Relaxed structures: P63/mcm Ti5Si3(10-10) on Ia-3 In2O3(110)

2 cells of Ti5Si3(10-10) on 1 of In2O3(110), with [1-21-3] along [1-1-1]; the film is strained by −0.6% and −3.5% in the plane and +1.7% along its normal. The learned potential PET-MAD placed the film on the substrate, for up to three pairs of terminations. DFT then relaxed up to 6 Å on each side of the interface, with the rest of the substrate held and the rest of the film rigid, and the same atoms of each slab alone.

The interface (48 In, 72 O, 24 Si and 40 Ti atoms), relaxed in r2SCAN+rVV10:
184
Lattice="8.7904 0 0 -2.9301 8.2877 0 0 0 48" pbc="T T F"
O 5.238 4.043 7.414
O 7.971 2.082 7.472
O 3.271 1.745 7.644
O 2.665 6.654 7.643
In 1.256 2.319 7.712
In -1.455 4.167 7.833
In 1.458 8.286 7.826
O 0.714 4.318 7.926
O -2.014 6.248 7.946
In 4.649 6.015 8.003
In 4.574 2.972 9.154
O 0.418 7.234 9.34
O 5.415 0.959 9.399
O 0.979 1.196 9.435
In 1.666 5.467 9.415
In 7.533 1.316 9.489
O 3.728 4.884 9.644
O 4.901 7.501 9.638
O 6.699 3.355 9.72
In -1.678 7.342 9.736
O 0.862 4.142 10.935
O 3.621 2.295 10.995
In 4.191 0.141 11.072
O 6.532 5.861 11.239
In 1.471 2.06 11.333
In 4.378 6.213 11.299
O 2.234 6.554 11.334
In -1.255 3.996 11.548
O 8.112 1.843 11.567
O -0.832 8.263 11.62
In 1.661 5.041 12.84
O 5.007 0.755 12.921
O 5.007 7.531 12.917
O 3.887 4.938 12.981
In 4.199 2.83 13.081
In -1.662 6.974 13.081
O 1.973 2.9 13.24
O 6.29 3.239 13.18
O -0.429 5.159 13.244
In 7.129 1.175 13.321
O 1.973 6.181 14.615
In 4.199 6.355 14.634
O -0.69 8.175 14.552
O -0.429 2.224 14.811
In 4.395 0 14.875
In -1.465 4.144 14.875
O 6.29 6.064 14.939
In 1.661 1.933 15.116
O 3.887 2.107 15.134
O 6.55 0.113 15.198
In -1.269 7.113 16.429
O 6.29 3.129 16.506
O 3.887 5.387 16.509
O -0.429 5.049 16.569
In 7.522 1.314 16.669
In 1.661 5.458 16.669
O 0.853 0.757 16.833
O 1.973 3.35 16.769
O 0.853 7.533 16.829
In 4.199 3.247 16.91
O 3.783 8.286 18.14
In 7.129 4.283 18.223
O -2.24 6.439 18.204
O 3.62 1.735 18.4
In 1.465 2.072 18.464
O -0.69 2.408 18.527
In 4.395 6.216 18.464
O 2.24 5.992 18.723
In 1.661 8.149 18.704
O 5.007 4.146 18.787
In 7.522 0.897 20.017
O 2.077 3.387 20.094
O -0.853 4.899 20.098
O 0.957 0.794 20.158
In 4.199 2.83 20.258
In -1.662 6.974 20.258
O 5.431 1.015 20.422
O 4.903 7.044 20.418
O 0.429 7.383 20.358
In 1.269 5.319 20.499
O 5.17 4.031 21.729
O 7.833 2.037 21.793
In 1.269 2.211 21.812
O 2.501 6.368 21.988
In 4.395 0 22.052
O 3.36 1.92 22.116
In -1.465 4.144 22.052
In 4.592 6.077 22.293
O -1.973 6.25 22.312
O 0.69 4.257 22.376
In 4.617 2.966 23.578
O 5.458 0.945 23.657
O 0.929 1.287 23.709
O 0.468 7.25 23.696
In 7.532 1.336 23.84
In 1.677 5.422 23.833
O 3.799 4.876 23.996
In -1.641 7.416 24.04
O 4.94 7.479 24.008
O 6.74 3.43 24.073
In 4.268 0.148 25.331
O 3.554 2.315 25.338
O 0.893 4.168 25.48
In 4.497 6.065 25.635
O 2.373 6.556 25.634
In 1.444 2.071 25.691
O 6.64 5.901 25.656
O 2.118 0.032 25.843
O 8.069 1.907 25.963
In -1.219 4.038 26.01
In 6.573 0.876 27.109
In 1.803 5.282 27.179
In 4.281 2.511 27.349
O 4.226 4.644 27.331
In -1.625 7.149 27.373
O 4.841 7.364 27.356
O -0.336 5.463 27.814
O 2.152 2.284 27.872
O 6.628 3.707 28.117
O 0.707 8.047 28.353
Ti 5.122 4.783 29.125
Ti 5.061 7.946 29.188
Ti 2.186 0.737 29.274
Ti 2.101 3.675 29.336
Ti -0.828 4.378 29.476
Ti 6.507 2.301 29.599
Ti 0.659 6.42 29.607
Ti 5.008 0.21 29.675
Si 3.185 6.223 30.14
Si 0.162 2.054 30.195
Si -1.859 6.593 30.242
Si 4.11 2.525 30.304
Si 6.931 0.438 31.485
Si 6.125 4.121 31.471
Si 1.013 4.577 31.48
Si 0.27 8.252 31.542
Ti 0.668 0.194 31.93
Ti 2.118 2.285 31.906
Ti 3.576 4.369 31.936
Ti 5.051 6.415 31.952
Ti 5.082 1.758 32.534
Ti -0.817 2.789 32.507
Ti -0.803 5.893 32.526
Ti 2.139 6.914 32.46
Ti 2.932 0.15 34.094
Ti 7.185 0.253 34.071
Si 0.784 1.669 34.087
Si 3.458 2.883 34.09
Ti 5.856 4.299 34.068
Ti 1.307 4.401 34.071
Si 3.703 5.82 34.096
Si -2.392 7.029 34.097
Ti -0.785 2.785 35.748
Ti 2.145 6.929 35.748
Ti 5.024 1.772 35.751
Ti -0.836 5.916 35.751
Ti 0.655 0.207 36.233
Ti 2.119 2.279 36.234
Ti 3.585 4.351 36.233
Ti 5.05 6.423 36.234
Si 6.925 0.439 36.663
Si 6.106 4.121 36.662
Si 1.065 4.583 36.663
Si 0.246 8.264 36.662
Si 0.258 2.042 38.034
Si 3.979 2.516 38.035
Si 3.188 6.186 38.034
Si -1.881 6.66 38.035
Ti 5.05 0.207 38.474
Ti 6.514 2.28 38.47
Ti -0.81 4.351 38.474
Ti 0.653 6.423 38.47
Ti 2.147 0.702 39.011
Ti 2.091 3.854 39.012
Ti 5.077 4.846 39.011
Ti 5.021 7.998 39.012
Ti -0.026 2.248 40.488
Ti 4.262 2.313 40.488
Ti 2.904 6.392 40.488
Ti -1.598 6.457 40.488
Si 6.392 0.825 40.645
Si 6.639 3.739 40.646
Si 0.531 4.968 40.645
Si 0.778 7.883 40.646

The strained slab of P63/mcm Ti5Si3(10-10) alone (24 Si and 40 Ti atoms), relaxed in r2SCAN+rVV10:
64
Lattice="8.7904 0 0 -2.9301 8.2877 0 0 0 25.6" pbc="T T F"
Ti 2.233 0.673 7.14
Ti 2.066 3.907 7.141
Ti 5.163 4.818 7.141
Ti 4.997 8.05 7.141
Ti 5.078 0.218 7.547
Ti -0.782 4.362 7.547
Ti 0.684 6.433 7.55
Ti 6.544 2.29 7.551
Si 0.286 2.056 7.862
Si 4.012 2.524 7.864
Si 3.216 6.2 7.864
Si -1.848 6.668 7.867
Si 6.929 0.461 9.371
Si 6.158 4.119 9.371
Si 1.069 4.605 9.372
Si 0.297 8.262 9.371
Ti 0.683 0.218 9.713
Ti 2.149 2.29 9.714
Ti 3.613 4.362 9.713
Ti 5.079 6.434 9.715
Ti 5.052 1.792 10.275
Ti -0.755 2.788 10.274
Ti -0.808 5.935 10.276
Ti 2.174 6.932 10.274
Ti 2.95 0.169 11.902
Ti 7.205 0.268 11.902
Si 0.809 1.683 11.893
Si 3.486 2.897 11.894
Ti 5.881 4.312 11.902
Ti 1.345 4.412 11.902
Si 3.739 5.826 11.893
Si -2.374 7.042 11.894
Ti 5.051 1.784 13.556
Ti -0.758 2.797 13.553
Ti -0.809 5.928 13.556
Ti 2.173 6.941 13.553
Ti 0.683 0.219 14.039
Ti 2.147 2.291 14.04
Ti 3.613 4.362 14.039
Ti 5.077 6.434 14.04
Si 6.953 0.451 14.468
Si 6.133 4.132 14.468
Si 1.093 4.594 14.468
Si 0.273 8.276 14.468
Si 0.285 2.053 15.84
Si 4.007 2.528 15.84
Si 3.215 6.197 15.84
Si -1.854 6.672 15.84
Ti 5.078 0.218 16.279
Ti 6.541 2.291 16.276
Ti -0.783 4.362 16.279
Ti 0.681 6.435 16.276
Ti 2.175 0.714 16.817
Ti 2.119 3.865 16.818
Ti 5.105 4.857 16.817
Ti 5.049 8.009 16.818
Ti 0.002 2.26 18.294
Ti 4.289 2.325 18.294
Ti 2.932 6.404 18.294
Ti -1.571 6.469 18.294
Si 6.419 0.836 18.451
Si 6.666 3.75 18.451
Si 0.559 4.98 18.451
Si 0.806 7.894 18.451

The interface (48 In, 72 O, 24 Si and 40 Ti atoms), relaxed in r2SCAN+rVV10:
184
Lattice="8.7904 0 0 -2.9301 8.2877 0 0 0 48" pbc="T T F"
O 0.902 1.306 7.406
O 0.32 7.02 7.398
O 5.418 1.057 7.506
In 4.798 3.086 7.622
O 3.664 4.838 7.576
In 7.545 1.299 7.706
O 6.845 3.385 7.652
In 1.691 5.518 7.672
O 5 7.516 7.696
In -1.684 7.495 7.844
In 4.213 0.156 9.022
O 0.865 4.147 8.986
O 3.604 2.319 9.143
In 1.469 2.082 9.32
O 6.551 5.867 9.274
In 4.423 6.233 9.262
O 2.29 6.598 9.418
In -1.246 4.022 9.57
O 2.134 0.012 9.673
O -0.659 1.901 9.704
In 1.678 5.042 10.907
O 5.002 0.757 10.962
O 3.889 4.952 10.982
O 5.015 7.529 10.967
In -1.663 6.976 11.132
In 4.196 2.835 11.169
O 6.278 3.258 11.234
O 1.969 2.919 11.297
O -0.416 5.165 11.283
In 7.112 1.171 11.393
O -0.69 8.175 12.596
O 1.973 6.181 12.66
In 4.199 6.355 12.679
In 4.395 0 12.92
O -0.429 2.224 12.856
In -1.465 4.144 12.92
O 6.29 6.064 12.983
O 6.55 0.113 13.243
In 1.661 1.933 13.16
O 3.887 2.107 13.179
In -1.269 7.113 14.473
O 6.29 3.129 14.55
O -0.429 5.049 14.614
O 3.887 5.387 14.554
In 7.522 1.314 14.714
In 1.661 5.458 14.714
O 1.973 3.35 14.814
O 0.853 0.757 14.877
O 0.853 7.533 14.874
In 4.199 3.247 14.955
O -2.24 6.439 16.249
O 3.783 8.286 16.185
In 7.129 4.283 16.268
O 3.62 1.735 16.445
In 1.465 2.072 16.508
In 4.395 6.216 16.508
O -0.69 2.408 16.572
In 1.661 8.149 16.749
O 5.007 4.146 16.832
O 2.24 5.992 16.768
In 7.522 0.897 18.062
O 2.077 3.387 18.139
O -0.853 4.899 18.143
O 0.957 0.794 18.203
In 4.199 2.83 18.303
In -1.662 6.974 18.303
O 0.429 7.383 18.402
O 5.431 1.015 18.466
In 1.269 5.319 18.543
O 4.903 7.044 18.462
O 7.833 2.037 19.837
O 5.17 4.031 19.774
In 1.269 2.211 19.856
O 2.501 6.368 20.033
In 4.395 0 20.097
In -1.465 4.144 20.097
O 3.36 1.92 20.161
In 4.592 6.077 20.338
O 0.69 4.257 20.42
O -1.973 6.25 20.357
O 0.957 1.243 21.732
In 4.592 2.969 21.651
O 0.429 7.272 21.728
O 5.431 0.905 21.792
In 7.522 1.314 21.891
In 1.661 5.458 21.891
O 4.903 7.494 21.991
O 6.713 3.389 22.051
O 3.783 4.901 22.055
In -1.661 7.391 22.132
In 4.201 0.146 23.422
O 3.645 2.273 23.421
O 0.803 4.205 23.426
In 1.454 2.106 23.641
O 6.537 5.892 23.663
In 4.38 6.242 23.674
O 2.233 6.602 23.83
O 2.091 0.042 23.909
In -1.284 4.007 23.913
O 8.1 1.803 24.028
O 3.834 4.903 25.275
In 1.649 5.099 25.329
In 4.19 2.839 25.411
In -1.711 7.168 25.402
O 4.92 0.791 25.513
O 4.97 7.427 25.463
O 2.002 2.973 25.552
O 6.338 3.174 25.585
In 7.067 1.058 25.801
O -0.436 5.444 25.764
O 1.962 0.411 26.612
In 4.535 5.772 27.123
In 0.95 8.088 27.128
In 7.174 4.342 27.213
In 1.27 2.22 27.372
O 8.006 1.452 27.747
O 2.387 5.379 27.745
O 3.738 7.615 27.954
O 3.828 2.825 28.222
O -2.153 7.163 28.489
Ti 5.166 8.234 29.086
Ti 2.396 4.078 29.157
Ti 2.371 7.02 29.218
Ti -0.635 2.883 29.319
Ti 5.201 3.488 29.568
Ti 3.8 1.469 29.67
Ti 6.636 5.604 29.721
Ti -0.671 7.633 29.695
Si 0.359 5.331 30.172
Si 6.223 1.261 30.322
Si 1.33 1.648 30.276
Si 4.192 5.653 30.361
Si 3.379 3.306 31.525
Si 7.06 3.7 31.513
Si 1.245 7.887 31.491
Si -2.494 7.433 31.587
Ti 3.765 7.622 31.934
Ti 8.171 1.427 31.957
Ti 0.832 3.492 31.954
Ti 2.259 5.572 31.964
Ti -0.625 6.071 32.493
Ti 2.319 0.907 32.551
Ti 5.202 1.944 32.551
Ti 5.254 5.047 32.586
Si 6.806 0.807 34.116
Si 0.707 2.033 34.122
Ti 3.094 3.453 34.107
Ti 7.348 3.538 34.103
Si 0.937 4.956 34.121
Si 3.63 6.188 34.12
Ti 6.027 7.601 34.12
Ti 1.479 7.689 34.099
Ti 2.258 0.92 35.781
Ti 5.239 1.933 35.778
Ti 5.188 5.064 35.781
Ti -0.621 6.077 35.778
Ti 8.144 1.427 36.264
Ti 0.819 3.499 36.263
Ti 2.283 5.571 36.264
Ti 3.749 7.643 36.263
Si 3.34 3.268 36.692
Si 7.089 3.731 36.692
Si -2.521 7.412 36.692
Si 1.229 7.874 36.692
Si 6.282 1.189 38.064
Si 1.213 1.664 38.065
Si 0.422 5.333 38.064
Si 4.143 5.808 38.065
Ti 3.748 1.427 38.5
Ti 5.214 3.498 38.504
Ti 6.678 5.571 38.5
Ti -0.646 7.642 38.504
Ti -0.675 3.002 39.042
Ti 2.311 3.994 39.041
Ti 2.255 7.145 39.042
Ti 5.242 8.138 39.041
Ti 5.999 1.396 40.518
Ti 1.496 1.461 40.518
Ti 0.138 5.54 40.518
Ti 4.426 5.605 40.518
Si 3.872 2.887 40.676
Si 6.556 4.116 40.675
Si -1.988 7.031 40.676
Si 0.695 8.26 40.675

The interface (48 In, 72 O, 24 Si and 40 Ti atoms), relaxed in r2SCAN+rVV10:
184
Lattice="8.7904 0 0 -2.9301 8.2877 0 0 0 48" pbc="T T F"
O 0.32 7.02 7.445
O 0.902 1.306 7.453
O 5.418 1.057 7.553
O 3.664 4.838 7.624
In 4.798 3.086 7.67
O 6.845 3.385 7.7
In 1.691 5.518 7.719
O 5 7.516 7.743
In 7.545 1.299 7.754
In -1.684 7.495 7.891
O 0.865 4.147 9.034
In 4.213 0.156 9.07
O 3.604 2.319 9.19
O 6.551 5.867 9.322
In 4.423 6.233 9.31
In 1.469 2.082 9.368
O 2.29 6.598 9.465
In -1.246 4.022 9.617
O 2.134 0.012 9.72
O -0.659 1.901 9.751
O 5.002 0.757 11.01
In 1.678 5.042 10.955
O 3.889 4.952 11.029
O 5.015 7.529 11.014
In 4.196 2.835 11.217
In -1.663 6.976 11.18
O 1.969 2.919 11.344
O 6.278 3.258 11.282
O -0.416 5.165 11.331
In 7.112 1.171 11.441
O -0.69 8.175 12.644
O 1.973 6.181 12.708
In 4.199 6.355 12.727
O -0.429 2.224 12.903
In 4.395 0 12.967
In -1.465 4.144 12.967
O 6.29 6.064 13.031
In 1.661 1.933 13.208
O 3.887 2.107 13.227
O 6.55 0.113 13.291
In -1.269 7.113 14.521
O 6.29 3.129 14.598
O 3.887 5.387 14.602
O -0.429 5.049 14.662
In 7.522 1.314 14.762
In 1.661 5.458 14.762
O 0.853 0.757 14.925
O 1.973 3.35 14.861
O 0.853 7.533 14.921
In 4.199 3.247 15.002
O 3.783 8.286 16.233
In 7.129 4.283 16.315
O -2.24 6.439 16.296
O 3.62 1.735 16.492
In 1.465 2.072 16.556
O -0.69 2.408 16.62
In 4.395 6.216 16.556
O 2.24 5.992 16.816
In 1.661 8.149 16.797
O 5.007 4.146 16.879
In 7.522 0.897 18.11
O 2.077 3.387 18.187
O -0.853 4.899 18.191
O 0.957 0.794 18.25
In 4.199 2.83 18.35
In -1.662 6.974 18.35
O 5.431 1.015 18.514
O 4.903 7.044 18.51
O 0.429 7.383 18.45
In 1.269 5.319 18.591
O 5.17 4.031 19.821
O 7.833 2.037 19.885
In 1.269 2.211 19.904
In 4.395 0 20.145
In -1.465 4.144 20.145
O 2.501 6.368 20.081
O 3.36 1.92 20.208
In 4.592 6.077 20.385
O -1.973 6.25 20.404
O 0.69 4.257 20.468
In 4.592 2.969 21.698
O 5.431 0.905 21.839
O 0.957 1.243 21.779
O 0.429 7.272 21.775
In 7.522 1.314 21.939
In 1.661 5.458 21.939
O 4.903 7.494 22.039
O 6.713 3.389 22.099
O 3.783 4.901 22.102
In -1.661 7.391 22.18
In 4.189 0.143 23.444
O 0.876 4.136 23.43
O 3.623 2.316 23.493
In 1.471 2.063 23.745
O 6.521 5.884 23.717
In 4.379 6.223 23.736
In -1.234 4.021 23.931
O 2.234 6.551 23.856
O 8.109 1.833 24.023
O -0.858 8.285 23.953
O 5.007 0.764 25.317
In 1.728 5.016 25.32
In 4.221 2.851 25.51
O 3.954 4.951 25.472
In -1.697 7.049 25.478
O 4.934 7.51 25.488
O 6.364 3.239 25.628
O 1.971 2.935 25.737
O -0.366 5.263 25.66
In 7.1 1.165 25.784
O 2.188 0.195 26.581
In 1.235 8.083 27.024
In -1.334 4.169 27.205
In 4.315 6.313 27.201
O 2.167 5.987 27.297
O -0.442 1.928 27.401
O 6.43 6.215 27.431
In 1.696 1.931 27.613
O 3.969 2.193 27.584
O 6.195 0.234 27.675
Si 6.029 0.475 29.339
Ti -0.571 2.024 29.333
Ti 2.238 6.023 29.27
Ti -2.137 6.275 29.323
Ti 3.866 2.173 29.421
Si 6.145 3.562 29.418
Si -0.018 4.71 29.432
Si 0.237 7.648 29.413
Ti 1.627 0.485 30.96
Ti 1.614 3.592 30.958
Ti 4.559 4.618 30.982
Ti 4.558 7.724 31.005
Ti 6.027 2.025 31.429
Ti 1.647 8.245 31.44
Ti -1.309 4.105 31.528
Ti 0.158 6.188 31.501
Si -0.252 1.798 31.912
Si 3.5 2.268 31.942
Si 2.669 5.928 31.889
Si 6.435 6.413 31.917
Si 6.425 0.215 33.307
Si 5.603 3.86 33.312
Si 0.572 4.348 33.312
Si -0.237 8.034 33.302
Ti 1.62 2.04 33.724
Ti 3.088 4.113 33.725
Ti 4.55 6.183 33.712
Ti -2.769 8.25 33.718
Ti 4.528 1.531 34.243
Ti 7.515 2.547 34.238
Ti -1.329 5.681 34.236
Ti 1.653 6.683 34.226
Ti 6.669 0.036 35.88
Si 0.287 1.431 35.879
Si 2.96 2.647 35.879
Ti 5.369 4.037 35.88
Ti 0.808 4.18 35.88
Si 3.217 5.575 35.879
Si 5.89 6.79 35.879
Ti -0.491 8.181 35.88
Ti 4.526 1.537 37.492
Ti 7.512 2.54 37.493
Ti -1.334 5.681 37.492
Ti 1.651 6.684 37.493
Ti 1.622 2.039 38.049
Ti 3.089 4.111 38.047
Ti 4.552 6.183 38.049
Ti -2.771 8.255 38.047
Si 6.411 0.211 38.407
Si 5.628 3.868 38.409
Si 0.551 4.355 38.407
Si -0.233 8.012 38.409
Si -0.243 1.805 39.9
Si 3.493 2.271 39.895
Si 2.687 5.949 39.9
Si 6.423 6.415 39.895
Ti 6.019 2.035 40.212
Ti -1.306 4.111 40.209
Ti 0.159 6.179 40.212
Ti 1.625 8.255 40.209
Ti 1.697 0.431 40.642
Ti 1.551 3.645 40.638
Ti 4.627 4.575 40.642
Ti 4.481 7.788 40.638

The strained slab of P63/mcm Ti5Si3(10-10) alone (24 Si and 40 Ti atoms), relaxed in r2SCAN+rVV10:
64
Lattice="8.7904 0 0 -2.9301 8.2877 0 0 0 25.6" pbc="T T F"
Si 5.864 0.571 7.111
Si 6.172 3.514 7.11
Si 0.006 4.714 7.11
Si 0.314 7.66 7.11
Ti -0.518 1.991 7.275
Ti 3.763 2.095 7.276
Ti 2.413 6.135 7.276
Ti -2.096 6.238 7.276
Ti 1.652 0.471 8.76
Ti 1.594 3.612 8.76
Ti 4.582 4.615 8.761
Ti 4.524 7.756 8.76
Ti 6.018 2.043 9.283
Ti -1.305 4.114 9.298
Ti 0.157 6.187 9.281
Ti 1.625 8.257 9.299
Si -0.238 1.799 9.736
Si 3.483 2.283 9.737
Si 2.691 5.942 9.737
Si 6.414 6.427 9.737
Si 6.426 0.209 11.117
Si 5.614 3.879 11.117
Si 0.566 4.353 11.116
Si -0.247 8.022 11.117
Ti 1.622 2.043 11.538
Ti 3.09 4.113 11.541
Ti 4.552 6.187 11.538
Ti -2.771 8.258 11.54
Ti 4.531 1.538 12.048
Ti 7.508 2.549 12.048
Ti -1.329 5.681 12.048
Ti 1.647 6.693 12.048
Ti 6.668 0.039 13.692
Si 0.286 1.435 13.691
Si 2.96 2.65 13.691
Ti 5.369 4.041 13.692
Ti 0.808 4.183 13.692
Si 3.216 5.579 13.691
Si 5.89 6.794 13.691
Ti -0.492 8.185 13.692
Ti 4.525 1.54 15.304
Ti 7.511 2.543 15.305
Ti -1.335 5.684 15.304
Ti 1.651 6.687 15.305
Ti 1.621 2.042 15.861
Ti 3.088 4.114 15.859
Ti 4.552 6.186 15.861
Ti -2.772 8.258 15.859
Si 6.411 0.215 16.219
Si 5.627 3.871 16.221
Si 0.55 4.359 16.219
Si -0.233 8.015 16.221
Si -0.244 1.808 17.712
Si 3.492 2.275 17.707
Si 2.686 5.952 17.712
Si 6.422 6.419 17.707
Ti 6.018 2.039 18.024
Ti -1.306 4.114 18.02
Ti 0.158 6.182 18.024
Ti 1.624 8.258 18.02
Ti 1.55 3.648 18.45
Ti 4.48 7.792 18.45
Ti 1.697 0.435 18.454
Ti 4.627 4.579 18.454
